Relaxed surfaces of RaNiC2 (P4/nmm)

Miller indices refer to the conventional cell with roughly a = 6.0 Å, c = 4.9 Å. A slab's termination, or an adsorbate's site, needn't be the most stable one. Unless it was free, the lattice is the bulk crystal's, which may come from another functional.

A (100) slab (12 C, 6 Ni and 6 Ra atoms), relaxed in r2SCAN:
24
Lattice="4.8618 0 0 0 6.0709 0 0 0 31.0971" pbc="T T F"
Ra 2.972 1.518 8.047
Ni 0.101 4.553 8.031
C 1.895 4.553 7.983
C 3.172 4.553 8.032
Ni 4.836 1.518 10.944
C 1.768 1.518 10.971
C 3.045 1.518 10.974
Ra 1.539 4.553 10.99
Ra 3.195 1.518 14.022
C 1.79 4.553 14.041
C 3.067 4.553 14.041
Ni 4.859 4.553 14.05
Ni 0.003 1.518 17.048
C 1.795 1.518 17.056
C 3.072 1.518 17.056
Ra 1.666 4.553 17.075
Ra 3.323 1.518 20.107
C 1.817 4.553 20.123
C 3.093 4.553 20.126
Ni 0.026 4.553 20.153
Ra 1.89 4.553 23.05
C 1.69 1.518 23.065
C 2.967 1.518 23.114
Ni 4.761 1.518 23.067

A (111) slab (16 C, 8 Ni and 8 Ra atoms), relaxed in r2SCAN with the first 12 atoms held:
32
Lattice="7.7777 0 0 3.0391 7.1594 0 0 0 27.9478" pbc="T T F"
Ra 4.889 3.236 11.851
Ni 8.293 2.915 12.365
Ni 5.923 6.494 12.365
Ra 9.327 6.173 12.878
C 7.171 2.173 13.552
C 4.802 5.752 13.552
C 6.374 1.645 14.396
C 4.005 5.225 14.396
Ra 1.849 1.224 15.069
Ni 5.253 0.903 15.583
Ni 2.884 4.483 15.583
Ra 6.288 4.162 16.096
C 5.968 3.185 8.646
C 5.264 4.249 8.646
Ra 8.053 5.33 8.667
Ni 5.908 1.509 9.302
Ni 3.698 4.849 9.302
Ra 1.301 0.861 10.016
C 4.922 0.485 10.359
C 2.37 4.341 10.359
C 4.029 0.021 11.151
C 1.593 3.7 11.151
C 4.109 0.217 16.797
C 1.806 3.697 16.797
C 8.807 3.056 17.588
C 6.255 6.912 17.588
Ra 9.876 6.536 17.932
Ni 7.478 2.549 18.646
Ni 5.268 5.888 18.646
Ra 3.124 2.068 19.281
C 5.913 3.148 19.302
C 5.208 4.213 19.302

A (310) slab (48 C, 24 Ni and 24 Ra atoms), relaxed in r2SCAN:
96
Lattice="9.7237 0 0 0 19.1977 0 0 0 27.4386" pbc="T T F"
Ra 3.869 8.138 8.346
Ra 0.993 17.737 8.346
C 6.661 5.66 8.896
C 7.926 5.771 8.914
C 7.925 15.259 8.896
C 6.659 15.37 8.914
C 1.795 5.596 9.049
Ni 0.004 5.705 9.022
C 3.067 15.195 9.049
Ni 4.858 15.304 9.022
C 3.068 5.54 9.108
Ni 4.875 5.53 9.073
C 1.794 15.139 9.108
Ni 9.711 15.129 9.073
Ra 7.964 3.036 9.914
Ra 6.621 12.634 9.914
Ra 3.1 2.846 10.168
Ra 1.762 12.445 10.168
C 6.664 0.13 10.72
C 7.935 0.161 10.748
C 7.922 9.729 10.72
C 6.65 9.76 10.748
C 1.801 -0.002 10.799
Ni 0.008 0.135 10.788
C 1.784 9.524 10.779
C 3.061 9.597 10.799
Ni 9.718 9.594 10.753
Ni 4.854 9.734 10.788
C 3.077 19.123 10.779
Ni 4.867 19.193 10.753
Ra 6.765 6.854 11.618
Ra 7.82 16.453 11.618
Ra 1.653 6.654 11.859
Ra 3.209 16.253 11.859
C 6.609 3.949 12.733
C 7.881 3.855 12.723
C 6.704 13.453 12.723
C 7.977 13.548 12.733
Ni 9.677 3.753 12.755
Ni 4.812 3.963 12.816
Ni 4.909 13.352 12.755
Ni 0.05 13.562 12.816
C 1.747 3.755 12.855
C 3.021 3.829 12.895
C 1.841 13.428 12.895
C 3.115 13.354 12.855
Ra 6.344 1.06 13.623
Ra 8.241 10.659 13.623
Ra 1.482 0.859 13.815
Ra 3.379 10.458 13.815
C 6.703 7.69 14.544
C 7.883 17.288 14.544
Ni 4.912 7.556 14.623
C 7.977 7.764 14.584
Ni 9.674 17.155 14.623
C 6.609 17.363 14.584
C 3.115 7.569 14.706
C 1.842 7.664 14.716
Ni 0.047 7.765 14.683
C 1.747 17.168 14.706
C 3.02 17.263 14.716
Ni 4.815 17.364 14.683
Ra 8.071 4.865 15.579
Ra 6.515 14.463 15.579
Ra 2.958 4.664 15.821
Ra 1.903 14.263 15.821
C 6.663 1.921 16.64
C 7.923 11.52 16.64
C 1.802 1.789 16.719
C 3.074 1.759 16.691
Ni 4.87 1.785 16.651
Ni 0.006 1.925 16.685
C 7.939 1.995 16.66
C 1.788 11.358 16.691
C 3.06 11.388 16.719
Ni 9.716 11.384 16.651
Ni 4.856 11.523 16.685
C 6.646 11.594 16.66
Ra 6.624 8.673 17.271
Ra 7.962 18.271 17.271
Ra 1.759 8.483 17.524
Ra 3.103 18.082 17.524
C 6.655 5.979 18.331
C 7.93 15.578 18.331
Ni 9.72 5.814 18.416
C 7.929 5.922 18.389
Ni 4.849 5.988 18.366
Ni 4.866 15.413 18.416
C 6.657 15.521 18.389
Ni 0.013 15.587 18.366
C 1.797 5.747 18.525
C 3.063 5.859 18.542
C 3.064 15.346 18.525
C 1.799 15.458 18.542
Ra 5.855 3.381 19.093
Ra 8.73 12.98 19.093

A (310) slab (24 C, 12 Ni and 12 Ra atoms), relaxed in r2SCAN with the first 18 atoms held:
48
Lattice="4.8618 0 0 0 19.1977 0 0 0 29.3584" pbc="T T F"
Ra 1.655 0.96 12.759
Ra 3.207 10.559 12.759
Ni 0 7.679 13.719
C 1.793 7.679 13.719
C 3.068 7.679 13.719
Ni 0 17.278 13.719
C 1.793 17.278 13.719
C 3.068 17.278 13.719
Ra 3.207 4.799 14.679
Ra 1.655 14.398 14.679
Ni 0 1.92 15.639
C 1.793 1.92 15.639
C 3.068 1.92 15.639
Ni 0 11.519 15.639
C 1.793 11.519 15.639
C 3.068 11.519 15.639
Ra 1.655 8.639 16.599
Ra 3.207 18.238 16.599
C 3.157 15.003 8.176
C 1.89 15.102 8.232
Ni 0.093 15.026 8.281
Ra 1.856 12.311 8.984
C 2.923 9.448 9.965
C 1.646 9.477 10.009
Ni 4.717 9.464 10.014
Ra 3.192 16.064 10.794
Ra 1.755 6.688 10.962
C 2.802 3.749 11.843
Ni 0.025 13.386 11.78
C 1.816 13.373 11.807
C 3.093 13.373 11.818
C 1.525 3.779 11.884
Ni 4.596 3.751 11.885
C 1.769 5.824 17.54
Ni 0.265 15.446 17.473
C 2.06 15.448 17.515
C 3.337 15.419 17.475
C 3.045 5.824 17.551
Ni 4.837 5.812 17.579
Ra 3.107 12.51 18.397
Ra 1.67 3.134 18.565
Ni 0.145 9.734 19.344
C 3.216 9.721 19.35
C 1.939 9.75 19.393
Ra 3.006 6.886 20.374
C 2.972 4.096 21.126
Ni 4.769 4.171 21.077
C 1.704 4.195 21.182

A (301) slab (24 C, 12 Ni and 12 Ra atoms), relaxed in r2SCAN with the first 22 atoms held:
48
Lattice="6.0709 0 0 0 15.7985 0 0 0 28.0636" pbc="T T F"
Ni 4.553 8.394 11.696
C 1.518 1.083 11.941
Ra 4.553 1.211 11.995
Ra 1.518 9.922 12.333
C 4.553 10.05 12.386
Ni 1.518 2.739 12.631
C 4.553 11.227 12.876
C 1.518 4.395 13.32
Ni 4.553 12.882 13.565
C 1.518 5.572 13.81
Ra 4.553 5.699 13.863
Ra 1.518 14.411 14.201
C 4.553 14.538 14.254
Ni 1.518 7.227 14.499
C 4.553 15.715 14.744
C 1.518 8.883 15.188
Ni 4.553 1.573 15.433
C 1.518 10.06 15.678
Ra 4.553 10.188 15.731
Ra 1.518 3.101 16.069
C 4.553 3.228 16.122
Ni 1.518 11.716 16.367
Ra 1.173 1.733 8.886
C 4.031 0.983 9.096
C 4.317 2.232 9.11
Ni 4.569 3.93 9.707
C 1.415 11.155 9.722
Ni 3.074 15.437 9.822
Ra 4.4 12.31 10.042
C 1.362 12.34 10.155
C 4.627 5.563 10.46
Ra 1.576 5.785 10.704
Ni 1.47 14.061 10.732
C 4.595 6.736 10.968
C 1.678 15.761 11.315
C 4.393 4.349 16.749
C 1.475 13.374 17.096
Ni 4.601 6.049 17.332
Ra 4.495 14.325 17.359
C 1.444 14.547 17.604
C 4.708 7.77 17.909
Ra 1.671 7.8 18.021
Ni 2.997 4.673 18.242
C 4.656 8.955 18.342
Ni 1.502 0.381 18.357
C 1.754 2.08 18.954
C 2.04 3.328 18.968
Ra 4.898 2.578 19.177

A (112) slab (20 C, 10 Ni and 10 Ra atoms), relaxed in r2SCAN with the first 16 atoms held:
40
Lattice="8.5855 0 0 0 9.8665 0 0 0 26.4965" pbc="T T F"
C 2.146 3.279 11.636
C 6.439 3.279 11.636
Ra 0 5.844 11.808
Ni 2.146 8.527 12.191
Ni 6.439 8.527 12.191
Ra 0 1.344 12.573
C 2.146 3.908 12.745
C 6.439 3.908 12.745
C 2.146 9.411 13.751
C 6.439 9.411 13.751
Ra 4.293 2.108 13.923
Ni 2.146 4.791 14.306
Ni 6.439 4.791 14.306
Ra 4.293 7.475 14.689
C 2.146 0.172 14.861
C 6.439 0.172 14.861
Ra 0.175 8.524 8.425
C 7.567 1.185 8.851
C 0.05 1.871 9.122
Ni 1.576 4.957 9.321
C 6.375 7.354 9.356
C 1.964 6.62 9.785
Ra 4.859 0.27 9.934
Ni 1.387 2.689 10.071
Ni 7.1 2.567 10.154
Ra 4.413 5.287 10.646
C 2.157 7.586 10.618
C 6.435 7.754 10.556
C 6.443 5.565 15.94
C 2.136 5.732 15.879
Ra 8.465 8.031 15.85
Ni 5.778 0.885 16.343
Ni 2.905 0.763 16.425
Ra 8.019 3.182 16.562
C 2.329 6.698 16.712
C 6.504 5.965 17.14
Ni 2.717 8.361 17.175
C 4.243 1.581 17.375
C 5.312 2.267 17.645
Ra 4.118 4.794 18.072
